Relaxed structures: AlP/AlAs0.5625P0.4375 on GaP(001)

Each layer is strained to the substrate's lattice, and an alloy is one quasirandom cell.

A superlattice of the two layers (Al48As15P33), relaxed in r2SCAN:
96
Lattice="7.6863 0 0 0 7.6863 0 0 0 33.5941" pbc="T T T"
Al 7.678 3.846 0.719
Al 3.851 3.878 0.689
Al 0.001 7.683 0.733
Al 3.842 7.652 0.703
P 1.93 3.849 2.068
P 5.757 3.849 2.083
P 1.93 7.68 2.086
P 5.757 7.68 2.086
Al 1.93 1.925 3.443
Al 5.757 1.922 3.447
Al 1.922 5.761 3.455
Al 5.764 5.764 3.459
P 0.001 1.923 4.809
P 3.842 1.923 4.824
P 0.001 5.763 4.824
P 3.842 5.763 4.826
Al 0.001 0.003 6.187
Al 3.842 0.001 6.192
Al 0 3.84 6.188
Al 3.843 3.842 6.193
P 1.92 0.001 7.56
P 5.766 0.001 7.56
P 1.92 3.842 7.56
P 5.766 3.842 7.56
Al 1.921 1.922 8.929
Al 5.765 1.922 8.93
Al 1.921 5.764 8.928
Al 5.765 5.764 8.929
P 0.001 1.923 10.299
P 3.842 1.923 10.299
P 0.001 5.763 10.298
P 3.842 5.763 10.3
Al 0 0 11.664
Al 3.843 0.001 11.666
Al 0.003 3.843 11.671
Al 3.84 3.842 11.673
P 1.92 0.002 13.032
P 5.766 0.002 13.033
P 5.766 3.841 13.037
P 1.92 3.841 13.051
Al 1.915 1.912 14.417
Al 5.771 1.92 14.407
Al 1.922 5.775 14.408
Al 5.765 5.766 14.398
P 3.848 1.911 15.774
P 7.682 1.911 15.794
P 3.848 5.775 15.772
P 7.682 5.776 15.774
Al 3.841 3.842 17.121
Al 0.003 3.854 17.136
Al 3.878 0 17.161
Al 7.65 7.675 17.176
As 1.929 3.853 18.6
As 5.758 3.852 18.582
As 1.928 7.677 18.601
P 5.758 7.676 18.58
Al 1.922 1.921 20.048
Al 5.763 1.88 19.981
Al 5.728 5.804 20.015
Al 1.962 5.766 20.082
As 3.867 1.917 21.478
As 7.661 1.916 21.479
P 3.869 5.771 21.463
As 7.664 5.77 21.475
Al 7.636 3.845 22.937
Al 3.893 3.893 22.887
Al 3.887 7.638 22.894
Al 7.642 7.684 22.945
As 1.937 3.859 24.331
P 5.748 3.859 24.335
As 1.937 7.671 24.33
P 5.748 7.671 24.334
Al 5.719 1.921 25.686
Al 5.761 5.765 25.731
Al 1.969 1.915 25.771
Al 1.923 5.771 25.816
P 3.871 1.912 27.146
As 7.661 1.913 27.147
P 3.868 5.773 27.145
P 7.66 5.774 27.143
Al 3.857 3.844 28.497
Al 7.674 3.892 28.544
Al 3.893 7.684 28.534
Al 7.635 7.638 28.581
As 1.938 3.861 29.97
As 5.749 3.86 29.995
As 1.937 7.669 29.969
P 5.748 7.668 29.989
Al 1.922 1.92 31.408
Al 5.763 1.878 31.381
Al 5.712 5.806 31.436
Al 1.975 5.767 31.463
As 3.85 1.915 32.858
As 7.678 1.914 32.857
P 3.85 5.773 32.879
As 7.68 5.772 32.855
